Relaxed structures: BaHfSb2O8

Biaxial strain was applied to BaHfSb2O8 in the (001) plane. Positive strain is tensile. Indices refer to the conventional cell of the ordered crystal (C2/m). The atoms and the rest of the lattice relaxed, so that the only stress is the imposed one.

BaHfSb2O8 (C2/m), -1.5% biaxial strain in the (001) plane, relaxed in HSE06 (VASP):
{"group": "C2/m", "cell": {"a": 8.743, "b": 5.837, "c": 8.08, "beta": 92.69}, "sites": [["Ba", "2a", 0, 0, 0], ["Hf", "2c", 0, 0, 0.5], ["O", "4i", 0.2002, 0.5, 0.0728], ["O", "4i", 0.2308, 0, 0.5311], ["O", "8j", 0.0093, 0.2367, 0.3083], ["Sb", "4i", 0.1317, 0.5, 0.2856]]}

BaHfSb2O8 (C2/m), -1.5% biaxial strain in the (001) plane, relaxed in PBEsol (VASP):
{"group": "C2/m", "cell": {"a": 8.476, "b": 5.853, "c": 7.993, "beta": 93.77}, "sites": [["Ba", "2a", 0, 0, 0], ["Hf", "2c", 0, 0, 0.5], ["O", "4i", 0.1928, 0.5, 0.0659], ["O", "4i", 0.2398, 0, 0.5212], ["O", "8j", 0.002, 0.2331, 0.6963], ["Sb", "4i", 0.1239, 0.5, 0.2828]]}

BaHfSb2O8 (C2/m), -1.5% biaxial strain in the (001) plane, relaxed in r2SCAN (VASP):
{"group": "C2/m", "cell": {"a": 8.501, "b": 5.849, "c": 8.048, "beta": 94.04}, "sites": [["Ba", "2a", 0, 0, 0], ["Hf", "2c", 0, 0, 0.5], ["O", "4i", 0.1906, 0.5, 0.0698], ["O", "4i", 0.2391, 0, 0.5237], ["O", "8j", 0.0013, 0.235, 0.6941], ["Sb", "4i", 0.1233, 0.5, 0.2842]]}

BaHfSb2O8 (C2/m), -0.75% biaxial strain in the (001) plane, relaxed in HSE06 (VASP):
{"group": "C2/m", "cell": {"a": 8.809, "b": 5.881, "c": 8.04, "beta": 92.41}, "sites": [["Ba", "2a", 0, 0, 0], ["Hf", "2c", 0, 0, 0.5], ["O", "4i", 0.2017, 0.5, 0.0719], ["O", "4i", 0.2288, 0, 0.533], ["O", "8j", 0.0118, 0.2374, 0.3089], ["Sb", "4i", 0.1326, 0.5, 0.2855]]}

BaHfSb2O8 (C2/m), -0.75% biaxial strain in the (001) plane, relaxed in PBEsol (VASP):
{"group": "C2/m", "cell": {"a": 8.54, "b": 5.897, "c": 7.951, "beta": 93.55}, "sites": [["Ba", "2a", 0, 0, 0], ["Hf", "2c", 0, 0, 0.5], ["O", "4i", 0.1941, 0.5, 0.0649], ["O", "4i", 0.2379, 0, 0.5227], ["O", "8j", 0.0004, 0.2338, 0.3042], ["Sb", "4i", 0.1245, 0.5, 0.2827]]}

BaHfSb2O8 (C2/m), -0.75% biaxial strain in the (001) plane, relaxed in r2SCAN (VASP):
{"group": "C2/m", "cell": {"a": 8.566, "b": 5.894, "c": 8.008, "beta": 93.83}, "sites": [["Ba", "2a", 0, 0, 0], ["Hf", "2c", 0, 0, 0.5], ["O", "4i", 0.1918, 0.5, 0.0688], ["O", "4i", 0.2372, 0, 0.5252], ["O", "8j", 0.0011, 0.2357, 0.3064], ["Sb", "4i", 0.1239, 0.5, 0.2841]]}

BaHfSb2O8 (C2/m), +0.75% biaxial strain in the (001) plane, relaxed in HSE06 (VASP):
{"group": "C2/m", "cell": {"a": 8.944, "b": 5.97, "c": 7.965, "beta": 91.78}, "sites": [["Ba", "2a", 0, 0, 0], ["Hf", "2c", 0, 0, 0.5], ["O", "4i", 0.2046, 0.5, 0.0695], ["O", "4i", 0.2246, 0, 0.5373], ["O", "8j", 0.0171, 0.2388, 0.31], ["Sb", "4i", 0.1346, 0.5, 0.2851]]}

BaHfSb2O8 (C2/m), +0.75% biaxial strain in the (001) plane, relaxed in PBEsol (VASP):
{"group": "C2/m", "cell": {"a": 8.669, "b": 5.986, "c": 7.876, "beta": 93.05}, "sites": [["Ba", "2a", 0, 0, 0], ["Hf", "2c", 0, 0, 0.5], ["O", "4i", 0.1968, 0.5, 0.0629], ["O", "4i", 0.234, 0, 0.5263], ["O", "8j", 0.0054, 0.2352, 0.3053], ["Sb", "4i", 0.126, 0.5, 0.2824]]}

BaHfSb2O8 (C2/m), +0.75% biaxial strain in the (001) plane, relaxed in r2SCAN (VASP):
{"group": "C2/m", "cell": {"a": 8.695, "b": 5.983, "c": 7.93, "beta": 93.38}, "sites": [["Ba", "2a", 0, 0, 0], ["Hf", "2c", 0, 0, 0.5], ["O", "4i", 0.194, 0.5, 0.0666], ["O", "4i", 0.2333, 0, 0.5289], ["O", "8j", 0.006, 0.237, 0.3074], ["Sb", "4i", 0.1252, 0.5, 0.2836]]}

BaHfSb2O8 (C2/m), +1.5% biaxial strain in the (001) plane, relaxed in HSE06 (VASP):
{"group": "C2/m", "cell": {"a": 9.011, "b": 6.014, "c": 7.928, "beta": 91.46}, "sites": [["Ba", "2a", 0, 0, 0], ["Hf", "2c", 0, 0, 0.5], ["O", "4i", 0.2062, 0.5, 0.0684], ["O", "4i", 0.2225, 0, 0.5397], ["O", "8j", 0.0197, 0.2396, 0.3106], ["Sb", "4i", 0.1357, 0.5, 0.2849]]}

BaHfSb2O8 (C2/m), +1.5% biaxial strain in the (001) plane, relaxed in PBEsol (VASP):
{"group": "C2/m", "cell": {"a": 8.734, "b": 6.031, "c": 7.841, "beta": 92.75}, "sites": [["Ba", "2a", 0, 0, 0], ["Hf", "2c", 0, 0, 0.5], ["O", "4i", 0.1983, 0.5, 0.062], ["O", "4i", 0.232, 0, 0.5283], ["O", "8j", 0.008, 0.2358, 0.3058], ["Sb", "4i", 0.1269, 0.5, 0.2822]]}

BaHfSb2O8 (C2/m), +1.5% biaxial strain in the (001) plane, relaxed in r2SCAN (VASP):
{"group": "C2/m", "cell": {"a": 8.76, "b": 6.027, "c": 7.894, "beta": 93.11}, "sites": [["Ba", "2a", 0, 0, 0], ["Hf", "2c", 0, 0, 0.5], ["O", "4i", 0.1952, 0.5, 0.0655], ["O", "4i", 0.2313, 0, 0.531], ["O", "8j", 0.0085, 0.2376, 0.3079], ["Sb", "4i", 0.1261, 0.5, 0.2834]]}

BaHfSb2O8 (C2/m), +1.5% biaxial strain in the (001) plane, other dimensions held, relaxed in HSE06 (VASP):
{"group": "C2/m", "cell": {"a": 9.01, "b": 6.014, "c": 8.001, "beta": 92.16}, "sites": [["Ba", "2a", 0, 0, 0], ["Hf", "2c", 0, 0, 0.5], ["O", "4i", 0.2046, 0.5, 0.072], ["O", "4i", 0.2227, 0, 0.5393], ["O", "8j", 0.0187, 0.2392, 0.3113], ["Sb", "4i", 0.1344, 0.5, 0.2859]]}

BaHfSb2O8 (C2/m), +1.5% biaxial strain in the (001) plane, other dimensions held, relaxed in PBEsol (VASP):
{"group": "C2/m", "cell": {"a": 8.734, "b": 6.031, "c": 7.913, "beta": 93.35}, "sites": [["Ba", "2a", 0, 0, 0], ["Hf", "2c", 0, 0, 0.5], ["O", "4i", 0.1972, 0.5, 0.0654], ["O", "4i", 0.232, 0, 0.5285], ["O", "8j", 0.0074, 0.2353, 0.3064], ["Sb", "4i", 0.1258, 0.5, 0.283]]}

BaHfSb2O8 (C2/m), +1.5% biaxial strain in the (001) plane, other dimensions held, relaxed in r2SCAN (VASP):
{"group": "C2/m", "cell": {"a": 8.76, "b": 6.027, "c": 7.968, "beta": 93.68}, "sites": [["Ba", "2a", 0, 0, 0], ["Hf", "2c", 0, 0, 0.5], ["O", "4i", 0.1942, 0.5, 0.0689], ["O", "4i", 0.2313, 0, 0.5311], ["O", "8j", 0.0079, 0.2372, 0.3086], ["Sb", "4i", 0.1251, 0.5, 0.2843]]}
